Relaxed structures: W(110) on ZnO(10−10) (wurtzite structure)

The metal film is strained to fit the substrate, and the learned potential PET-MAD placed it. DFT then relaxed the substrate's upper half and the film's two nearest planes, with the rest of the film rigid.

The substrate's slab alone (36 O and 36 Zn atoms), relaxed in r2SCAN+rVV10:
72
Lattice="6.4503 5.1955 0 -6.4503 10.391 0 0 0 26.4509" pbc="T T F"
O 0 1.986 5.5
O -3.225 7.181 5.5
O 0 7.181 5.5
O 3.226 7.181 5.5
O -3.225 12.377 5.5
O 0 12.377 5.5
Zn -0.003 0.167 5.771
Zn -3.228 5.362 5.771
Zn -0.003 5.362 5.771
Zn 3.222 5.362 5.771
Zn -3.228 10.557 5.771
Zn -0.003 10.558 5.771
Zn 1.613 2.583 6.318
Zn -1.612 7.779 6.318
Zn 1.613 7.779 6.318
Zn 4.839 7.779 6.318
Zn -1.612 12.974 6.318
Zn 1.613 12.974 6.318
O -1.615 4.55 6.381
O 1.61 4.55 6.381
O 4.835 4.55 6.381
O -4.84 9.746 6.381
O -1.615 9.746 6.381
O 1.61 9.746 6.381
O 1.612 1.973 8.28
Zn -1.613 5.197 8.28
Zn 1.612 5.197 8.28
Zn 4.838 5.197 8.28
O -1.613 7.169 8.28
O 1.612 7.169 8.28
O 4.838 7.169 8.28
Zn -4.838 10.393 8.28
Zn -1.613 10.393 8.28
Zn 1.612 10.393 8.28
O -1.613 12.364 8.28
O 1.612 12.364 8.28
Zn -0.001 2.618 9.129
Zn 3.224 2.618 9.129
Zn -3.226 7.813 9.129
Zn -0.001 7.813 9.129
Zn 3.224 7.813 9.129
Zn -0.001 13.009 9.129
O -0.001 4.583 9.18
O 3.225 4.583 9.18
O -3.226 9.779 9.18
O -0.001 9.778 9.18
O 3.225 9.778 9.18
O -0.001 14.974 9.18
O 0 1.987 11.044
O -3.225 7.182 11.044
O 0 7.182 11.044
O 3.225 7.182 11.044
O -3.225 12.378 11.044
O 0 12.378 11.044
Zn -0.001 0.02 11.136
Zn -3.226 5.216 11.136
Zn -0.001 5.216 11.136
Zn 3.224 5.216 11.136
Zn -3.226 10.411 11.136
Zn -0.001 10.411 11.136
Zn -1.613 2.797 11.659
Zn 1.613 2.797 11.659
Zn -4.838 7.993 11.658
Zn -1.613 7.993 11.658
Zn 1.613 7.993 11.658
Zn -1.613 13.188 11.658
O -1.613 4.617 11.955
O 1.612 4.617 11.955
O 4.837 4.617 11.955
O -4.838 9.812 11.955
O -1.613 9.812 11.955
O 1.612 9.812 11.955

The strained film alone (56 W atoms), relaxed in r2SCAN+rVV10:
56
Lattice="6.4503 5.1955 0 -6.4503 10.391 0 0 0 26.4509" pbc="T T F"
W 0.241 0.852 14.103
W -0.681 3.45 14.103
W 2.084 3.45 14.103
W -1.602 6.048 14.103
W 1.162 6.048 14.103
W 3.927 6.048 14.103
W -5.288 8.646 14.103
W -2.524 8.646 14.103
W 0.241 8.646 14.103
W 3.005 8.646 14.103
W -3.445 11.243 14.103
W -0.681 11.243 14.103
W 2.084 11.243 14.103
W -1.602 13.841 14.103
W 1.163 2.151 16.247
W -2.523 4.749 16.247
W 0.241 4.749 16.247
W 3.006 4.749 16.247
W 5.77 4.749 16.247
W -3.445 7.346 16.247
W -0.68 7.346 16.247
W 2.084 7.347 16.247
W 4.849 7.347 16.247
W -4.366 9.944 16.247
W -1.602 9.944 16.247
W 1.163 9.944 16.247
W -2.523 12.542 16.247
W 0.241 12.542 16.247
W 0.239 0.851 18.469
W -0.682 3.449 18.469
W 2.082 3.449 18.469
W -1.604 6.046 18.469
W 1.161 6.046 18.469
W 3.925 6.046 18.469
W -5.289 8.644 18.469
W -2.525 8.644 18.469
W 0.239 8.644 18.469
W 3.004 8.644 18.469
W -3.447 11.242 18.469
W -0.682 11.242 18.469
W 2.082 11.242 18.469
W -1.604 13.84 18.469
W 1.161 2.15 20.704
W -2.525 4.748 20.704
W 0.239 4.748 20.704
W 3.004 4.748 20.704
W 5.768 4.748 20.704
W -3.446 7.345 20.704
W -0.682 7.345 20.704
W 2.082 7.345 20.704
W 4.847 7.345 20.704
W -4.368 9.943 20.704
W -1.604 9.943 20.704
W 1.161 9.943 20.704
W -2.525 12.541 20.704
W 0.239 12.541 20.704
